Relaxed point defects in TlGdW2O8 (I-4)

Each is one defect in a periodic cell, named by the atoms that it adds and removes. Nearby atoms may have rearranged, and its site needn't be the most stable one. Unless it was free, the lattice is the bulk crystal's, which may come from another functional.

One Tl vacancy (Gd5O40Tl4W10, net moment 34.1 μB), relaxed in r2SCAN:
59
Lattice="-8.1605 -2.7202 5.9088 -8.1605 -2.7202 -5.9088 2.7202 -8.1605 -5.9088" pbc="T T T"
O -6.673 -9.073 -9.739
Gd -8.103 -10.88 -8.786
W -5.421 -8.178 -8.817
O -4.52 -9.426 -7.928
O -6.32 -6.925 -7.913
O -7.488 -9.467 -6.963
O -2.032 -9.48 -6.958
O -8.796 -6.87 -6.964
O -3.362 -6.875 -6.929
Tl -10.909 -10.869 -5.917
W -8.121 -8.166 -5.923
W -2.726 -8.2 -5.894
Tl -5.429 -5.412 -5.901
O -12.298 -12.944 -4.866
O -9.446 -8.803 -4.889
O -4.026 -8.833 -4.854
O -6.841 -7.472 -4.859
O -1.43 -7.525 -4.854
O -9.463 -3.377 -4.866
O -9.396 -11.761 -3.905
O -6.895 -9.961 -3.889
O -3.977 -6.335 -3.858
O -1.464 -4.546 -3.858
O -12.326 -9.985 -3.809
O -9.435 -6.336 -3.809
O -6.928 -4.528 -3.83
W -8.143 -10.861 -3.001
Gd -10.881 -8.161 -2.954
Gd -5.439 -8.218 -3.032
W -2.72 -5.44 -2.954
W -8.18 -5.423 -2.908
Gd -5.498 -2.721 -2.877
O -9.056 -9.606 -2.1
O -3.633 -9.648 -2.079
O -12.705 -6.715 -2.1
O -1.826 -6.697 -2.05
O -3.615 -4.184 -2.05
O -7.281 -6.676 -2.004
O -9.081 -4.175 -2.019
O -4.805 -6.731 -1.055
O -6.112 -4.134 -1.054
O -6.098 -9.578 -1.043
O -15.664 -6.743 -1.043
O -10.238 -6.726 -1.02
O -11.569 -4.121 -1.049
Tl -8.172 -8.188 0.008
W -10.875 -5.401 0.014
W -5.48 -5.435 -0.014
Tl -2.692 -2.732 -0.008
W 0 0 0
O -6.76 -6.129 1.049
O -4.155 -4.798 1.02
O -12.171 -6.076 1.055
O -9.575 -4.768 1.054
O -6.706 -3.64 2.019
O -4.205 -1.84 2.004
Gd -8.162 -5.383 2.877
W -5.458 -2.74 2.908
O -9.968 -3.953 3.83
